Relaxed structures: Fm-3m TiN(100) on P42/mnm FeGa3(101)

6 cells of TiN(100) on 1 of FeGa3(101), with [011] along [010]; the film is strained by +3.0% and −0.5% in the plane and −0.3% along its normal. The learned potential PET-MAD placed the film on the substrate, for up to three pairs of terminations. DFT then relaxed up to 6 Å on each side of the interface, with the rest of the substrate held and the rest of the film rigid, and the same atoms of each slab alone.

The interface (20 Fe, 60 Ga, 36 N and 36 Ti atoms), relaxed in r2SCAN+rVV10:
152
Lattice="6.1677 0 0 0 8.9322 0 0 0 48" pbc="T T F"
Ga 2.945 5.774 7.119
Ga 4.331 8.313 7.337
Ga 5.029 3.736 7.472
Fe 3.95 1.659 7.695
Fe 5.17 6.125 7.679
Ga 0.908 5.13 8.642
Ga 2.201 0.602 8.707
Ga 2.822 3.223 8.972
Ga 0.175 7.689 8.981
Ga 5.249 1.295 9.534
Ga 4.047 5.773 9.651
Fe 0.976 0.174 10.645
Fe 2.097 4.646 10.664
Ga 0.931 2.624 11.003
Ga 2.109 7.077 11.012
Ga 3.099 0.856 11.35
Ga 6.156 5.31 11.361
Ga 4.009 3.499 11.665
Ga 5.226 7.978 11.685
Fe 5.213 1.493 12.044
Fe 4.041 5.963 12.05
Ga 0.958 0.384 13.104
Ga 2.126 4.85 13.104
Ga 0 2.959 13.585
Ga 3.084 7.425 13.585
Ga 4.042 1.068 14.066
Ga 5.21 5.534 14.066
Fe 0.966 4.421 15.117
Fe 2.118 8.887 15.117
Ga 2.126 2.39 15.451
Ga 0.958 6.856 15.451
Ga 0 0.622 15.816
Ga 3.084 5.088 15.816
Ga 5.21 3.32 16.18
Ga 4.042 7.786 16.18
Fe 4.05 1.289 16.514
Fe 5.202 5.755 16.514
Ga 2.126 0.176 17.565
Ga 0.958 4.642 17.565
Ga 3.084 2.751 18.046
Ga 0 7.217 18.046
Ga 5.21 0.86 18.527
Ga 4.042 5.326 18.527
Fe 2.118 4.214 19.578
Fe 0.966 8.68 19.578
Ga 0.958 2.183 19.913
Ga 2.126 6.649 19.913
Ga 3.084 0.415 20.277
Ga 0 4.881 20.277
Ga 4.042 3.112 20.641
Ga 5.21 7.579 20.641
Fe 5.202 1.082 20.976
Fe 4.05 5.548 20.976
Ga 2.126 4.435 22.026
Ga 0.958 8.901 22.026
Ga 0 2.544 22.507
Ga 3.084 7.01 22.507
Ga 4.042 0.653 22.989
Ga 5.21 5.119 22.989
Fe 0.969 3.996 23.995
Fe 2.133 8.497 24.066
Ga 2.179 1.988 24.478
Ga 0.905 6.484 24.459
Ga 3.113 4.625 24.568
Ga 0.024 0.198 24.822
Ga 5.231 2.871 25.119
Ga 4.079 7.376 25.052
Fe 5.167 5.296 25.398
Fe 4.108 0.867 25.554
Ga 1.086 4.27 26.274
Ga 2.104 8.78 26.49
Ga 3.605 5.16 27.208
Ga 3.297 2.385 27.334
Ga 5.986 6.298 27.449
Ga 4.566 8.431 27.574
Ga 1.03 1.604 28.019
Ga 5.531 3.803 28.251
Ga 2.086 6.94 28.276
Fe 1.842 4.206 28.514
Fe 5.008 1.455 28.656
Ti 3.392 2.716 30.309
Ti 0.322 5.744 30.338
N 1.887 7.227 30.31
N 1.897 1.237 30.413
N 1.908 4.224 30.389
N 4.972 4.236 30.435
Ti 3.515 5.692 30.385
N 4.983 7.214 30.432
Ti 0.311 8.691 30.401
Ti 3.457 8.688 30.386
N 4.961 1.266 30.455
Ti 0.391 2.726 30.457
N 3.434 2.741 32.443
Ti 1.908 4.239 32.427
N 0.356 5.72 32.433
N 3.443 5.718 32.434
N 0.351 8.695 32.428
N 3.442 8.694 32.432
Ti 1.902 1.241 32.504
Ti 4.96 1.266 32.45
N 0.356 2.742 32.488
Ti 4.98 4.234 32.498
Ti 1.903 7.198 32.491
Ti 4.985 7.196 32.494
N 1.898 1.252 34.597
N 4.978 1.252 34.569
Ti 0.37 2.74 34.573
Ti 3.424 2.74 34.582
N 1.899 4.228 34.56
N 4.98 4.228 34.593
Ti 0.369 5.725 34.566
Ti 3.425 5.726 34.554
N 1.896 7.207 34.582
N 4.982 7.206 34.592
Ti 0.373 8.692 34.559
Ti 3.42 8.692 34.564
Ti 1.896 1.253 36.687
Ti 4.98 1.253 36.687
N 0.357 2.741 36.661
N 3.441 2.741 36.661
Ti 1.896 4.23 36.687
Ti 4.98 4.23 36.687
N 0.357 5.718 36.661
N 3.441 5.718 36.661
Ti 1.896 7.208 36.687
Ti 4.98 7.208 36.687
N 0.357 8.696 36.661
N 3.441 8.696 36.661
N 1.9 1.252 38.78
N 4.983 1.252 38.78
Ti 0.356 2.74 38.76
Ti 3.44 2.74 38.76
N 1.9 4.229 38.78
N 4.983 4.229 38.78
Ti 0.356 5.718 38.76
Ti 3.44 5.718 38.76
N 1.9 7.207 38.78
N 4.983 7.207 38.78
Ti 0.356 8.695 38.76
Ti 3.44 8.695 38.76
Ti 1.9 1.251 40.748
Ti 4.984 1.251 40.748
Ti 1.9 4.228 40.748
Ti 4.984 4.228 40.748
Ti 1.9 7.206 40.748
Ti 4.984 7.206 40.748
N 0.36 2.742 40.916
N 3.444 2.742 40.916
N 0.36 5.719 40.916
N 3.444 5.719 40.916
N 0.36 8.696 40.916
N 3.444 8.696 40.916

The slab of P42/mnm FeGa3(101) alone (20 Fe and 60 Ga atoms), relaxed in r2SCAN+rVV10:
80
Lattice="6.1677 0 0 0 8.9322 0 0 0 35.84" pbc="T T F"
Ga 2.945 5.774 7.003
Ga 4.331 8.313 7.22
Ga 5.029 3.736 7.356
Fe 3.95 1.659 7.579
Fe 5.17 6.125 7.563
Ga 0.908 5.13 8.525
Ga 2.201 0.602 8.591
Ga 2.822 3.223 8.855
Ga 0.175 7.689 8.865
Ga 5.249 1.295 9.417
Ga 4.047 5.773 9.534
Fe 0.976 0.174 10.528
Fe 2.097 4.646 10.548
Ga 0.931 2.624 10.887
Ga 2.109 7.077 10.896
Ga 3.099 0.856 11.233
Ga 6.156 5.31 11.244
Ga 4.009 3.499 11.548
Ga 5.226 7.978 11.568
Fe 5.213 1.493 11.927
Fe 4.041 5.963 11.934
Ga 0.958 0.384 12.987
Ga 2.126 4.85 12.987
Ga 0 2.959 13.468
Ga 3.084 7.425 13.468
Ga 4.042 1.068 13.95
Ga 5.21 5.534 13.95
Fe 0.966 4.421 15
Fe 2.118 8.887 15
Ga 2.126 2.39 15.335
Ga 0.958 6.856 15.335
Ga 0 0.622 15.699
Ga 3.084 5.088 15.699
Ga 5.21 3.32 16.063
Ga 4.042 7.786 16.063
Fe 4.05 1.289 16.398
Fe 5.202 5.755 16.398
Ga 2.126 0.176 17.449
Ga 0.958 4.642 17.449
Ga 3.084 2.751 17.93
Ga 0 7.217 17.93
Ga 5.21 0.86 18.411
Ga 4.042 5.326 18.411
Fe 2.118 4.214 19.462
Fe 0.966 8.68 19.462
Ga 0.958 2.183 19.796
Ga 2.126 6.649 19.796
Ga 3.084 0.415 20.16
Ga 0 4.881 20.16
Ga 4.042 3.112 20.524
Ga 5.21 7.579 20.524
Fe 5.202 1.082 20.859
Fe 4.05 5.548 20.859
Ga 2.126 4.435 21.91
Ga 0.958 8.901 21.91
Ga 0 2.544 22.391
Ga 3.084 7.01 22.391
Ga 4.042 0.653 22.872
Ga 5.21 5.119 22.872
Fe 0.954 4.008 23.918
Fe 2.126 8.473 23.931
Ga 2.125 1.972 24.298
Ga 0.93 6.46 24.339
Ga 0.017 0.186 24.62
Ga 3.072 4.674 24.593
Ga 5.186 2.902 24.954
Ga 4.036 7.362 24.968
Fe 4.063 0.864 25.34
Fe 5.174 5.329 25.328
Ga 0.972 4.201 26.302
Ga 2.168 8.665 26.432
Ga 3.227 2.292 26.94
Ga 5.896 6.73 27.029
Ga 5.274 0.408 27.277
Ga 4.013 4.799 27.369
Fe 2.095 3.827 28.285
Fe 0.867 8.296 28.286
Ga 1.944 6.222 28.457
Ga 1.31 1.616 28.661
Ga 6.065 4.158 28.827

The strained slab of Fm-3m TiN(100) alone (36 N and 36 Ti atoms), relaxed in r2SCAN+rVV10:
72
Lattice="6.1677 0 0 0 8.9322 0 0 0 24" pbc="T T F"
N 1.898 1.267 6.707
N 4.982 1.267 6.707
N 1.898 4.245 6.707
N 4.982 4.245 6.707
N 1.898 7.222 6.707
N 4.982 7.222 6.707
Ti 0.356 2.756 6.867
Ti 3.44 2.756 6.867
Ti 0.356 5.733 6.867
Ti 3.44 5.733 6.867
Ti 0.356 8.711 6.867
Ti 3.44 8.711 6.867
N 0.356 2.756 8.833
N 3.44 2.756 8.833
N 0.356 5.734 8.833
N 3.44 5.734 8.833
N 0.356 8.711 8.833
N 3.44 8.711 8.833
Ti 1.898 1.268 8.869
Ti 4.982 1.268 8.869
Ti 1.898 4.245 8.869
Ti 4.982 4.245 8.869
Ti 1.898 7.222 8.869
Ti 4.982 7.222 8.869
Ti 0.356 2.756 10.921
Ti 3.44 2.756 10.921
Ti 0.356 5.734 10.921
Ti 3.44 5.734 10.921
Ti 0.356 8.711 10.921
Ti 3.44 8.711 10.921
N 1.898 1.267 10.972
N 4.982 1.267 10.972
N 1.898 4.245 10.972
N 4.982 4.245 10.972
N 1.898 7.222 10.972
N 4.982 7.222 10.972
N 0.357 2.756 13.037
N 3.441 2.756 13.037
N 0.357 5.734 13.037
N 3.441 5.734 13.037
N 0.357 8.711 13.037
N 3.441 8.711 13.037
Ti 1.896 1.268 13.064
Ti 4.98 1.268 13.064
Ti 1.896 4.246 13.064
Ti 4.98 4.246 13.064
Ti 1.896 7.223 13.064
Ti 4.98 7.223 13.064
Ti 0.356 2.755 15.137
Ti 3.44 2.755 15.137
Ti 0.356 5.733 15.137
Ti 3.44 5.733 15.137
Ti 0.356 8.71 15.137
Ti 3.44 8.71 15.137
N 1.9 1.267 15.156
N 4.984 1.267 15.156
N 1.9 4.244 15.156
N 4.984 4.244 15.156
N 1.9 7.222 15.156
N 4.984 7.222 15.156
Ti 1.9 1.266 17.125
Ti 4.984 1.266 17.125
Ti 1.9 4.244 17.125
Ti 4.984 4.244 17.125
Ti 1.9 7.221 17.125
Ti 4.984 7.221 17.125
N 0.36 2.757 17.293
N 3.444 2.757 17.293
N 0.36 5.734 17.293
N 3.444 5.734 17.293
N 0.36 8.712 17.293
N 3.444 8.712 17.293

The interface (20 Fe, 60 Ga, 36 N and 36 Ti atoms), relaxed in r2SCAN+rVV10:
152
Lattice="6.1677 0 0 0 8.9322 0 0 0 48" pbc="T T F"
Ga 3.166 2.807 6.774
Ga 5.2 1.159 6.92
Ga 3.972 5.5 6.995
Fe 2.162 4.585 8.092
Fe 0.869 0.269 8.168
Ga 0.863 2.662 8.308
Ga 2.048 7.112 8.268
Ga 6.16 5.362 8.45
Ga 3.056 0.81 8.741
Ga 5.235 7.924 9.008
Ga 4.065 3.527 9.264
Fe 4.041 5.962 9.424
Fe 5.197 1.483 9.483
Ga 0.935 0.353 10.539
Ga 2.053 4.872 10.468
Ga 3.085 7.429 10.949
Ga 0.002 2.959 10.985
Ga 5.233 5.558 11.41
Ga 4.026 1.07 11.459
Fe 0.966 4.421 12.514
Fe 2.118 8.887 12.514
Ga 2.126 2.39 12.849
Ga 0.958 6.856 12.849
Ga 0 0.622 13.213
Ga 3.084 5.088 13.213
Ga 5.21 3.32 13.577
Ga 4.042 7.786 13.577
Fe 4.05 1.289 13.912
Fe 5.202 5.755 13.912
Ga 2.126 0.176 14.962
Ga 0.958 4.642 14.962
Ga 3.084 2.751 15.443
Ga 0 7.217 15.443
Ga 5.21 0.86 15.925
Ga 4.042 5.326 15.925
Fe 2.118 4.214 16.975
Fe 0.966 8.68 16.975
Ga 0.958 2.183 17.31
Ga 2.126 6.649 17.31
Ga 3.084 0.415 17.674
Ga 0 4.881 17.674
Ga 4.042 3.112 18.038
Ga 5.21 7.579 18.038
Fe 5.202 1.082 18.373
Fe 4.05 5.548 18.373
Ga 2.126 4.435 19.424
Ga 0.958 8.901 19.424
Ga 0 2.544 19.905
Ga 3.084 7.01 19.905
Ga 4.042 0.653 20.386
Ga 5.21 5.119 20.386
Fe 0.966 4.006 21.436
Fe 2.118 8.472 21.436
Ga 2.126 1.976 21.771
Ga 0.958 6.442 21.771
Ga 0 0.207 22.135
Ga 3.084 4.673 22.135
Ga 5.21 2.905 22.499
Ga 4.042 7.371 22.499
Fe 4.05 0.875 22.834
Fe 5.202 5.341 22.834
Ga 0.957 4.236 23.867
Ga 2.126 8.679 23.914
Ga 3.129 2.329 24.362
Ga 6.164 6.758 24.439
Ga 5.142 0.36 24.847
Ga 4.043 4.913 24.851
Fe 2.133 3.81 25.833
Fe 0.946 8.251 25.939
Ga 0.986 1.773 26.086
Ga 2.21 6.283 26.346
Ga 0.006 4.516 26.618
Ga 3.096 8.879 26.821
Ga 4.08 2.641 27.006
Fe 5.266 0.637 27.197
Fe 4.049 5.039 27.311
Ga 5.116 7.124 27.271
Ga 2.082 3.903 28.168
Ga 0.981 8.643 28.307
Ga 0.075 2.196 28.671
Ti 1.728 0.515 30.711
Ti 4.688 0.521 30.68
N 3.166 2.038 30.683
N 0.075 2.053 30.689
Ti 1.606 3.555 30.74
Ti 4.617 3.601 30.73
N 0.083 5.034 30.702
N 3.172 5.044 30.718
Ti 1.65 6.492 30.749
Ti 4.718 6.518 30.712
N 0.062 7.972 30.695
N 3.204 7.994 30.681
N 4.713 0.558 32.733
N 4.703 3.536 32.749
N 1.63 6.514 32.746
N 4.715 6.511 32.744
N 1.632 0.551 32.758
Ti 0.084 2.047 32.756
Ti 3.158 2.042 32.786
N 1.622 3.537 32.786
Ti 0.078 5.019 32.788
Ti 3.159 5.018 32.803
Ti 0.098 8.013 32.763
Ti 3.185 8.008 32.797
Ti 1.624 0.552 34.864
Ti 4.717 0.556 34.855
N 0.08 2.042 34.887
N 3.167 2.043 34.896
Ti 1.619 3.53 34.866
Ti 4.705 3.534 34.857
N 0.081 5.022 34.898
N 3.166 5.024 34.903
Ti 1.625 6.512 34.857
Ti 4.713 6.513 34.863
N 0.083 8 34.888
N 3.171 7.998 34.898
N 1.627 0.555 36.966
N 4.711 0.555 36.966
Ti 0.082 2.045 36.992
Ti 3.166 2.045 36.992
N 1.627 3.532 36.966
N 4.711 3.532 36.966
Ti 0.082 5.022 36.992
Ti 3.166 5.022 36.992
N 1.627 6.51 36.966
N 4.711 6.51 36.966
Ti 0.082 7.999 36.992
Ti 3.166 7.999 36.992
Ti 1.626 0.554 39.065
Ti 4.709 0.554 39.065
N 0.086 2.043 39.085
N 3.17 2.043 39.085
Ti 1.626 3.532 39.065
Ti 4.709 3.532 39.065
N 0.086 5.021 39.085
N 3.17 5.021 39.085
Ti 1.626 6.509 39.065
Ti 4.709 6.509 39.065
N 0.086 7.998 39.085
N 3.17 7.998 39.085
Ti 0.086 2.042 41.053
Ti 3.17 2.042 41.053
Ti 0.086 5.02 41.053
Ti 3.17 5.02 41.053
Ti 0.086 7.997 41.053
Ti 3.17 7.997 41.053
N 1.63 0.556 41.222
N 4.713 0.556 41.222
N 1.63 3.533 41.222
N 4.713 3.533 41.222
N 1.63 6.51 41.222
N 4.713 6.51 41.222

The slab of P42/mnm FeGa3(101) alone (20 Fe and 60 Ga atoms), relaxed in r2SCAN+rVV10:
80
Lattice="6.1677 0 0 0 8.9322 0 0 0 35.84" pbc="T T F"
Ga 3.166 2.807 7.024
Ga 5.2 1.159 7.17
Ga 3.972 5.5 7.245
Fe 2.162 4.585 8.342
Fe 0.869 0.269 8.418
Ga 2.048 7.112 8.518
Ga 0.863 2.662 8.558
Ga 6.16 5.362 8.7
Ga 3.056 0.81 8.99
Ga 5.235 7.924 9.258
Ga 4.065 3.527 9.514
Fe 5.197 1.483 9.733
Fe 4.041 5.962 9.674
Ga 2.053 4.872 10.718
Ga 0.935 0.353 10.789
Ga 0.002 2.959 11.235
Ga 3.085 7.429 11.198
Ga 4.026 1.07 11.709
Ga 5.233 5.558 11.66
Fe 0.966 4.421 12.764
Fe 2.118 8.887 12.764
Ga 2.126 2.39 13.099
Ga 0.958 6.856 13.099
Ga 0 0.622 13.463
Ga 3.084 5.088 13.463
Ga 5.21 3.32 13.827
Ga 4.042 7.786 13.827
Fe 4.05 1.289 14.162
Fe 5.202 5.755 14.162
Ga 2.126 0.176 15.212
Ga 0.958 4.642 15.212
Ga 3.084 2.751 15.693
Ga 0 7.217 15.693
Ga 5.21 0.86 16.174
Ga 4.042 5.326 16.174
Fe 2.118 4.214 17.225
Fe 0.966 8.68 17.225
Ga 0.958 2.183 17.56
Ga 2.126 6.649 17.56
Ga 3.084 0.415 17.924
Ga 0 4.881 17.924
Ga 4.042 3.112 18.288
Ga 5.21 7.579 18.288
Fe 5.202 1.082 18.623
Fe 4.05 5.548 18.623
Ga 2.126 4.435 19.674
Ga 0.958 8.901 19.674
Ga 0 2.544 20.155
Ga 3.084 7.01 20.155
Ga 4.042 0.653 20.636
Ga 5.21 5.119 20.636
Fe 0.966 4.006 21.686
Fe 2.118 8.472 21.686
Ga 2.126 1.976 22.021
Ga 0.958 6.442 22.021
Ga 0 0.207 22.385
Ga 3.084 4.673 22.385
Ga 5.21 2.905 22.749
Ga 4.042 7.371 22.749
Fe 4.05 0.875 23.084
Fe 5.202 5.341 23.084
Ga 0.956 4.227 24.125
Ga 2.136 8.705 24.161
Ga 3.136 2.325 24.643
Ga 0.023 6.788 24.647
Ga 5.138 0.389 25.123
Ga 4.033 4.91 25.086
Fe 2.118 3.816 26.111
Fe 0.969 8.27 26.17
Ga 0.967 1.768 26.292
Ga 2.162 6.299 26.621
Ga 6.158 4.56 26.816
Ga 3.071 8.878 27.118
Ga 3.951 2.679 27.32
Ga 5.139 7.171 27.287
Fe 5.209 0.721 27.49
Fe 4.003 5.078 27.488
Ga 0.871 8.798 28.521
Ga 2.102 4.189 28.627
Ga 0.08 2.604 28.703

The interface (20 Fe, 60 Ga, 36 N and 36 Ti atoms), relaxed in r2SCAN+rVV10:
152
Lattice="6.1677 0 0 0 8.9322 0 0 0 48" pbc="T T F"
Ga 0.41 5.141 6.585
Ga 2.869 2.902 6.804
Ga 4.122 5.48 7.216
Fe 2.047 4.749 8.149
Ga 0.744 2.756 8.447
Ga 2.091 7.236 8.423
Fe 0.893 0.374 8.458
Ga 3.16 0.93 8.606
Ga 5.147 8.011 9.125
Ga 0.026 5.476 9.162
Ga 4.041 3.53 9.297
Fe 5.256 1.493 9.588
Fe 4.001 5.986 9.611
Ga 1.009 0.386 10.719
Ga 2.151 4.838 10.684
Ga 3.062 7.458 11.115
Ga 6.135 2.969 11.169
Ga 4.039 1.075 11.595
Ga 5.172 5.582 11.656
Fe 0.966 4.421 12.691
Fe 2.118 8.887 12.691
Ga 2.126 2.39 13.026
Ga 0.958 6.856 13.026
Ga 0 0.622 13.39
Ga 3.084 5.088 13.39
Ga 5.21 3.32 13.754
Ga 4.042 7.786 13.754
Fe 4.05 1.289 14.089
Fe 5.202 5.755 14.089
Ga 2.126 0.176 15.139
Ga 0.958 4.642 15.139
Ga 3.084 2.751 15.621
Ga 0 7.217 15.621
Ga 5.21 0.86 16.102
Ga 4.042 5.326 16.102
Fe 2.118 4.214 17.152
Fe 0.966 8.68 17.152
Ga 0.958 2.183 17.487
Ga 2.126 6.649 17.487
Ga 3.084 0.415 17.851
Ga 0 4.881 17.851
Ga 4.042 3.112 18.215
Ga 5.21 7.579 18.215
Fe 5.202 1.082 18.55
Fe 4.05 5.548 18.55
Ga 2.126 4.435 19.601
Ga 0.958 8.901 19.601
Ga 0 2.544 20.082
Ga 3.084 7.01 20.082
Ga 4.042 0.653 20.563
Ga 5.21 5.119 20.563
Fe 0.966 4.006 21.614
Fe 2.118 8.472 21.614
Ga 2.126 1.976 21.949
Ga 0.958 6.442 21.949
Ga 0 0.207 22.313
Ga 3.084 4.673 22.313
Ga 5.21 2.905 22.677
Ga 4.042 7.371 22.677
Fe 4.05 0.875 23.011
Fe 5.202 5.341 23.011
Ga 1.012 4.202 24.017
Ga 2.12 8.672 24.122
Ga 3.084 2.326 24.528
Ga 0.021 6.737 24.64
Ga 5.141 0.42 24.972
Ga 4.002 4.915 25.005
Fe 2.145 3.758 26.057
Fe 0.847 8.285 26.194
Ga 6.149 4.324 26.473
Ga 2.2 6.273 26.54
Ga 1.111 1.734 26.562
Ga 3.046 8.771 27.079
Ga 3.953 2.536 27.194
Fe 5.317 0.44 27.263
Fe 4.128 4.98 27.431
Ga 5.191 7.032 27.495
Ga 2.117 4.529 28.523
Ga 5.871 1.884 28.948
Ga 5.779 4.621 29.023
N 2.538 7.561 30.848
N 2.544 1.598 30.884
N 5.589 1.593 30.941
N 2.545 4.572 30.931
N 5.629 7.553 30.904
Ti 1.038 0.071 30.989
Ti 4.053 0.084 30.953
Ti 1.069 3.073 30.986
Ti 3.989 3.088 31.009
N 5.604 4.586 30.993
Ti 1.047 6.111 30.986
Ti 4.028 6.108 30.954
N 0.997 0.108 32.981
N 4.079 0.109 32.974
Ti 2.535 1.598 33.033
Ti 5.624 1.606 32.997
N 0.998 3.087 33.016
N 4.071 3.088 33.002
Ti 2.53 4.577 33.031
Ti 5.621 4.588 33.017
N 0.998 6.072 32.998
N 4.077 6.071 32.983
Ti 5.618 7.548 33.014
Ti 2.543 7.554 33.03
Ti 0.994 0.112 35.084
Ti 4.08 0.112 35.084
N 2.537 1.597 35.132
N 5.62 1.598 35.121
Ti 0.989 3.083 35.105
Ti 4.08 3.087 35.094
N 2.536 4.58 35.133
N 5.621 4.579 35.126
Ti 0.994 6.066 35.09
Ti 4.079 6.072 35.09
N 2.537 7.557 35.129
N 5.62 7.557 35.125
N 0.997 0.112 37.197
N 4.08 0.112 37.197
Ti 2.536 1.601 37.223
Ti 5.619 1.601 37.223
N 0.997 3.089 37.197
N 4.08 3.089 37.197
Ti 2.536 4.579 37.223
Ti 5.619 4.579 37.223
N 0.997 6.067 37.197
N 4.08 6.067 37.197
Ti 2.536 7.556 37.223
Ti 5.619 7.556 37.223
Ti 0.995 0.111 39.296
Ti 4.079 0.111 39.296
N 2.539 1.6 39.316
N 5.623 1.6 39.316
Ti 0.995 3.089 39.296
Ti 4.079 3.089 39.296
N 2.539 4.578 39.316
N 5.623 4.578 39.316
Ti 0.995 6.066 39.296
Ti 4.079 6.066 39.296
N 2.539 7.555 39.316
N 5.623 7.555 39.316
Ti 2.539 1.6 41.284
Ti 5.623 1.6 41.284
Ti 2.539 4.577 41.284
Ti 5.623 4.577 41.284
Ti 2.539 7.554 41.284
Ti 5.623 7.554 41.284
N 0.999 0.113 41.453
N 4.083 0.113 41.453
N 0.999 3.09 41.453
N 4.083 3.09 41.453
N 0.999 6.067 41.453
N 4.083 6.067 41.453

The slab of P42/mnm FeGa3(101) alone (20 Fe and 60 Ga atoms), relaxed in r2SCAN+rVV10:
80
Lattice="6.1677 0 0 0 8.9322 0 0 0 35.84" pbc="T T F"
Ga 0.41 5.141 6.658
Ga 2.869 2.902 6.877
Ga 4.122 5.48 7.289
Fe 2.047 4.749 8.222
Fe 0.893 0.374 8.531
Ga 0.744 2.756 8.52
Ga 2.091 7.236 8.496
Ga 3.16 0.93 8.679
Ga 0.026 5.476 9.235
Ga 5.147 8.011 9.198
Ga 4.041 3.53 9.37
Fe 5.256 1.493 9.661
Fe 4.001 5.986 9.684
Ga 1.009 0.386 10.793
Ga 2.151 4.838 10.757
Ga 6.135 2.969 11.242
Ga 3.062 7.458 11.188
Ga 4.039 1.075 11.668
Ga 5.172 5.582 11.729
Fe 0.966 4.421 12.764
Fe 2.118 8.887 12.764
Ga 2.126 2.39 13.099
Ga 0.958 6.856 13.099
Ga 0 0.622 13.463
Ga 3.084 5.088 13.463
Ga 5.21 3.32 13.827
Ga 4.042 7.786 13.827
Fe 4.05 1.289 14.162
Fe 5.202 5.755 14.162
Ga 2.126 0.176 15.213
Ga 0.958 4.642 15.213
Ga 3.084 2.751 15.694
Ga 0 7.217 15.694
Ga 5.21 0.86 16.175
Ga 4.042 5.326 16.175
Fe 2.118 4.214 17.225
Fe 0.966 8.68 17.225
Ga 0.958 2.183 17.56
Ga 2.126 6.649 17.56
Ga 3.084 0.415 17.924
Ga 0 4.881 17.924
Ga 4.042 3.112 18.288
Ga 5.21 7.579 18.288
Fe 5.202 1.082 18.623
Fe 4.05 5.548 18.623
Ga 2.126 4.435 19.674
Ga 0.958 8.901 19.674
Ga 0 2.544 20.155
Ga 3.084 7.01 20.155
Ga 4.042 0.653 20.636
Ga 5.21 5.119 20.636
Fe 0.966 4.006 21.687
Fe 2.118 8.472 21.687
Ga 2.126 1.976 22.022
Ga 0.958 6.442 22.022
Ga 0 0.207 22.386
Ga 3.084 4.673 22.386
Ga 5.21 2.905 22.75
Ga 4.042 7.371 22.75
Fe 4.05 0.875 23.085
Fe 5.202 5.341 23.085
Ga 1 4.199 24.109
Ga 2.121 8.663 24.192
Ga 3.076 2.318 24.599
Ga 0.019 6.735 24.718
Ga 5.164 0.416 25.023
Ga 4.03 4.893 25.107
Fe 2.144 3.738 26.136
Fe 0.847 8.281 26.269
Ga 0.012 4.336 26.611
Ga 2.231 6.245 26.648
Ga 1.098 1.746 26.695
Ga 3.053 8.745 27.106
Ga 3.962 2.513 27.235
Fe 5.342 0.401 27.303
Fe 4.149 4.921 27.554
Ga 5.186 6.99 27.643
Ga 2.135 4.448 28.643
Ga 5.663 1.782 29.128
Ga 5.797 4.434 29.18
